Relaxed structures: Fm-3m VH2(110) on Fm-3m Li3Sb(111)

6 cells of VH2(110) on 4 of Li3Sb(111), with [001] along [11-2]; the film is strained by +4.0% and −4.4% in the plane and +0.5% along its normal. The learned potential PET-MAD placed the film on the substrate, for up to three pairs of terminations. DFT then relaxed up to 6 Å on each side of the interface, with the rest of the substrate held and the rest of the film rigid, and the same atoms of each slab alone.

The interface (84 H, 72 Li, 24 Sb and 42 V atoms), relaxed in r2SCAN+rVV10:
222
Lattice="-6.9215 -3.9962 0 4.6144 -7.9923 0 0 0 46.08" pbc="T T F"
Li 2.293 -4.01 7.092
Li -0.014 -0.013 7.092
Li -2.163 -6.582 7.517
Li -4.47 -2.586 7.517
Li 2.133 -6.767 7.625
Li -0.175 -2.771 7.625
Sb -2.381 -9.37 8.244
Sb -4.688 -5.374 8.244
Sb 0.051 -5.304 8.504
Sb -2.256 -1.308 8.504
Li -0.039 -8.023 9.128
Li -2.347 -4.027 9.128
Li -4.604 -7.988 9.53
Li -6.911 -3.992 9.53
Li 2.213 -6.719 10.331
Li -0.094 -2.723 10.331
Li -2.199 -6.615 10.383
Li -4.506 -2.619 10.383
Li -2.319 -9.338 11.193
Li -4.626 -5.342 11.193
Li 0.023 -5.318 11.292
Li -2.284 -1.322 11.292
Sb 0 -7.992 12.199
Sb -2.307 -3.996 12.199
Sb 2.307 -3.996 12.199
Sb 0 0 12.199
Li -2.307 -6.66 13.141
Li 2.307 -6.66 13.141
Li -4.614 -2.664 13.141
Li 0 -2.664 13.141
Li -2.307 -9.324 14.083
Li -4.614 -5.328 14.083
Li 0 -5.328 14.083
Li -2.307 -1.332 14.083
Li 0 -7.992 15.025
Li -2.307 -3.996 15.025
Li 2.307 -3.996 15.025
Li 0 0 15.025
Sb -2.307 -6.66 15.967
Sb 2.307 -6.66 15.967
Sb -4.614 -2.664 15.967
Sb 0 -2.664 15.967
Li -2.307 -9.324 16.909
Li -4.614 -5.328 16.909
Li 0 -5.328 16.909
Li -2.307 -1.332 16.909
Li 0 -7.992 17.851
Li -2.307 -3.996 17.851
Li 2.307 -3.996 17.851
Li 0 0 17.851
Li -2.307 -6.66 18.793
Li 2.307 -6.66 18.793
Li -4.614 -2.664 18.793
Li 0 -2.664 18.793
Sb -2.307 -9.324 19.734
Sb -4.614 -5.328 19.734
Sb 0 -5.328 19.734
Sb -2.307 -1.332 19.734
Li 0 -7.992 20.676
Li -2.307 -3.996 20.676
Li 2.307 -3.996 20.676
Li 0 0 20.676
Li -2.307 -6.66 21.618
Li 2.307 -6.66 21.618
Li -4.614 -2.664 21.618
Li 0 -2.664 21.618
Li -2.307 -9.324 22.56
Li -4.614 -5.328 22.56
Li 0 -5.328 22.56
Li -2.307 -1.332 22.56
Sb -2.291 -3.986 23.436
Sb -0.012 -7.992 23.465
Sb 2.3 -3.992 23.542
Sb -6.915 -3.995 23.551
Li 2.299 -6.667 24.357
Li -2.336 -6.638 24.448
Li -4.594 -2.67 24.446
Li 0.003 -2.658 24.442
Li 0.073 -5.376 25.307
Li -2.424 -9.413 25.446
Li 2.355 -9.225 25.368
Li -4.649 -5.293 25.499
Li -2.297 -3.975 26.128
Li -0.079 -8.052 26.17
Li -4.625 -7.946 26.536
Li -2.302 -11.98 26.634
Sb 2.236 -6.675 27.12
Sb -2.319 -6.549 27.268
Sb -4.556 -2.706 27.277
Sb -0.043 -2.644 27.349
Li 0.073 -5.339 28.008
Li 2.204 -9.195 28.118
Li -2.514 -9.329 28.392
Li -4.756 -5.412 28.353
Li 0.043 -7.758 28.643
Li -2.046 -3.841 28.638
H 3.996 -7.474 29.844
H 0.677 -5.713 29.847
H 2.333 -8.509 29.867
H 2.417 -4.769 29.882
H -1.345 -10.29 29.978
H 0.406 -9.3 30.005
H -2.68 -7.921 30.03
V 2.362 -6.691 30.05
H -4.251 -5.024 30.037
H 0.966 -2.117 29.989
H -1.009 -6.945 30.064
H -0.833 -3.115 30.062
V -0.617 -1.341 30.139
V -2.6 -6.122 30.184
H -2.73 -4.12 30.153
V 0.819 -3.915 30.188
V -4.33 -3.169 30.162
V -1.132 -8.667 30.699
V -2.277 -10.833 31.462
V 1.373 -8.747 31.456
V -3.786 -8.087 31.468
H 1.388 -6.931 31.506
V -0.271 -6.043 31.468
H 3.061 -5.967 31.504
V -5.252 -5.415 31.501
V -1.812 -3.444 31.538
H -1.653 -1.66 31.537
H -3.65 -6.293 31.582
H -1.881 -5.271 31.568
H -0.18 -4.271 31.581
H -5.219 -3.632 31.592
H 1.577 -3.243 31.6
H -3.396 -2.603 31.556
H 0.06 -0.646 31.584
H -2.338 -9.073 31.821
H -0.14 -7.814 31.796
H -1.333 -10.312 33.03
H 0.454 -9.282 33.026
H 2.167 -8.299 33.03
H -2.876 -7.605 33.038
H 3.87 -7.31 33.04
H -1.117 -6.594 33.035
H 0.617 -5.618 33.03
H -4.383 -4.944 33.039
H 2.328 -4.635 33.036
H -2.671 -3.957 33.045
H -0.925 -2.96 33.044
H 0.809 -1.956 33.031
V -1.208 -8.474 33.069
V 2.257 -6.488 33.06
V -2.748 -5.793 33.079
V 0.704 -3.789 33.084
V -4.286 -3.132 33.073
V -0.823 -1.15 33.08
V -2.184 -10.773 34.541
H -2.106 -8.95 34.541
V 1.277 -8.775 34.541
V -3.722 -8.109 34.541
H -0.342 -7.932 34.542
H 1.355 -6.952 34.541
H -3.644 -6.286 34.541
V -0.261 -6.111 34.541
H 3.119 -5.934 34.542
V -5.26 -5.445 34.541
H -1.88 -5.268 34.542
H -0.183 -4.288 34.541
H -5.182 -3.622 34.541
V -1.799 -3.447 34.541
H 1.58 -3.27 34.542
H -3.418 -2.604 34.542
H -1.721 -1.624 34.541
H 0.042 -0.606 34.542
H -1.311 -10.278 36.021
H 0.407 -9.285 36.021
V -1.212 -8.464 35.991
H 2.149 -8.28 36.021
H -2.85 -7.614 36.021
H 3.868 -7.287 36.021
H -1.131 -6.621 36.021
V 2.249 -6.466 35.991
V -2.75 -5.8 35.991
H 0.611 -5.616 36.021
H -4.388 -4.95 36.021
H 2.33 -4.623 36.021
H -2.669 -3.957 36.021
V 0.711 -3.802 35.991
V -4.288 -3.136 35.991
H -0.927 -2.952 36.021
H 0.792 -1.958 36.021
V -0.827 -1.138 35.991
H -2.159 -8.995 37.423
H -0.283 -7.914 37.429
H 1.301 -6.997 37.423
H -3.697 -6.331 37.423
H 3.178 -5.916 37.429
H -1.821 -5.25 37.429
H -0.237 -4.333 37.423
H -5.236 -3.667 37.423
H 1.64 -3.252 37.429
H -3.359 -2.586 37.429
H -1.775 -1.669 37.423
H 0.101 -0.588 37.429
V -2.186 -10.772 37.602
V 1.275 -8.774 37.602
V -3.724 -8.108 37.602
V -0.263 -6.11 37.602
V -5.262 -5.444 37.602
V -1.801 -3.446 37.602
V -1.041 -8.778 38.683
V 2.42 -6.779 38.683
V -2.579 -6.113 38.683
V 0.882 -4.115 38.683
V -4.117 -3.449 38.683
V -0.656 -1.451 38.683
H -1.17 -10.534 39.099
H 0.552 -9.535 39.09
H 2.29 -8.536 39.099
H -2.709 -7.87 39.099
H 4.012 -7.537 39.09
H -0.987 -6.871 39.09
H 0.752 -5.872 39.099
H -4.247 -5.206 39.099
H 2.474 -4.873 39.09
H -2.525 -4.207 39.09
H -0.786 -3.208 39.099
H 0.936 -2.209 39.09

The strained slab of Fm-3m VH2(110) alone (84 H and 42 V atoms), relaxed in r2SCAN+rVV10:
126
Lattice="-6.9215 -3.9962 0 4.6144 -7.9923 0 0 0 22.4" pbc="T T F"
H 2.23 -8.355 6.598
H 3.922 -7.377 6.602
H 0.692 -5.691 6.598
H 2.383 -4.713 6.602
H -0.847 -3.026 6.599
H 0.845 -2.049 6.602
H -1.242 -10.31 6.662
H 0.429 -9.343 6.668
H -2.781 -7.646 6.661
H -1.109 -6.679 6.667
H -4.319 -4.982 6.661
H -2.646 -4.015 6.666
V 2.316 -6.55 6.951
V 0.777 -3.885 6.952
V -0.76 -1.22 6.951
V -1.167 -8.51 7.076
V -2.705 -5.846 7.074
V -4.242 -3.182 7.076
V -2.215 -10.753 8.152
V 1.305 -8.72 8.153
V -3.753 -8.088 8.152
V -0.234 -6.056 8.152
V -5.291 -5.425 8.152
V -1.772 -3.393 8.152
H -2.19 -8.975 8.337
H -0.248 -7.855 8.334
H 1.345 -6.938 8.289
H -3.727 -6.311 8.337
H 3.142 -5.902 8.286
H -1.788 -5.192 8.334
H -0.193 -4.274 8.289
H -5.266 -3.647 8.337
H 1.603 -3.238 8.286
H -3.325 -2.527 8.335
H -1.731 -1.611 8.289
H 0.066 -0.574 8.286
H -1.328 -10.258 9.705
H 0.434 -9.241 9.705
V -1.211 -8.427 9.714
H 2.155 -8.259 9.71
H -2.866 -7.593 9.705
H 3.883 -7.261 9.71
H -1.104 -6.577 9.706
V 2.256 -6.438 9.743
V -2.749 -5.763 9.715
H 0.616 -5.595 9.709
H -4.404 -4.929 9.705
H 2.345 -4.597 9.71
H -2.642 -3.913 9.705
V 0.717 -3.774 9.743
V -4.287 -3.099 9.714
H -0.922 -2.931 9.709
H 0.807 -1.933 9.71
V -0.821 -1.11 9.743
V -2.18 -10.742 11.214
H -2.102 -8.919 11.215
V 1.28 -8.744 11.214
V -3.719 -8.078 11.214
H -0.339 -7.901 11.216
H 1.358 -6.921 11.215
H -3.641 -6.255 11.215
V -0.258 -6.08 11.214
H 3.122 -5.903 11.216
V -5.257 -5.414 11.214
H -1.877 -5.237 11.216
H -0.18 -4.257 11.215
H -5.179 -3.591 11.215
V -1.796 -3.416 11.214
H 1.584 -3.239 11.216
H -3.415 -2.573 11.216
H -1.718 -1.593 11.215
H 0.046 -0.575 11.216
H -1.308 -10.247 12.695
H 0.411 -9.254 12.695
V -1.208 -8.433 12.665
H 2.153 -8.249 12.695
H -2.846 -7.583 12.695
H 3.871 -7.256 12.695
H -1.127 -6.59 12.695
V 2.252 -6.435 12.665
V -2.747 -5.769 12.665
H 0.615 -5.585 12.695
H -4.384 -4.919 12.695
H 2.333 -4.591 12.695
H -2.666 -3.925 12.695
V 0.714 -3.771 12.665
V -4.285 -3.105 12.665
H -0.923 -2.921 12.695
H 0.795 -1.927 12.695
V -0.824 -1.107 12.665
H -2.156 -8.964 14.097
H -0.28 -7.883 14.103
H 1.305 -6.966 14.097
H -3.694 -6.3 14.097
H 3.181 -5.885 14.103
H -1.818 -5.219 14.103
H -0.233 -4.302 14.097
H -5.232 -3.636 14.097
H 1.643 -3.221 14.103
H -3.356 -2.555 14.103
H -1.771 -1.638 14.097
H 0.105 -0.557 14.103
V -2.182 -10.741 14.276
V 1.278 -8.743 14.276
V -3.72 -8.077 14.276
V -0.26 -6.079 14.276
V -5.258 -5.413 14.276
V -1.798 -3.415 14.276
V -1.037 -8.746 15.357
V 2.423 -6.748 15.357
V -2.576 -6.082 15.357
V 0.885 -4.084 15.357
V -4.114 -3.418 15.357
V -0.653 -1.42 15.357
H -1.167 -10.503 15.772
H 0.555 -9.504 15.764
H 2.294 -8.505 15.772
H -2.705 -7.839 15.772
H 4.016 -7.506 15.764
H -0.983 -6.84 15.764
H 0.756 -5.841 15.772
H -4.243 -5.175 15.772
H 2.478 -4.842 15.764
H -2.521 -4.176 15.764
H -0.782 -3.177 15.772
H 0.94 -2.178 15.764
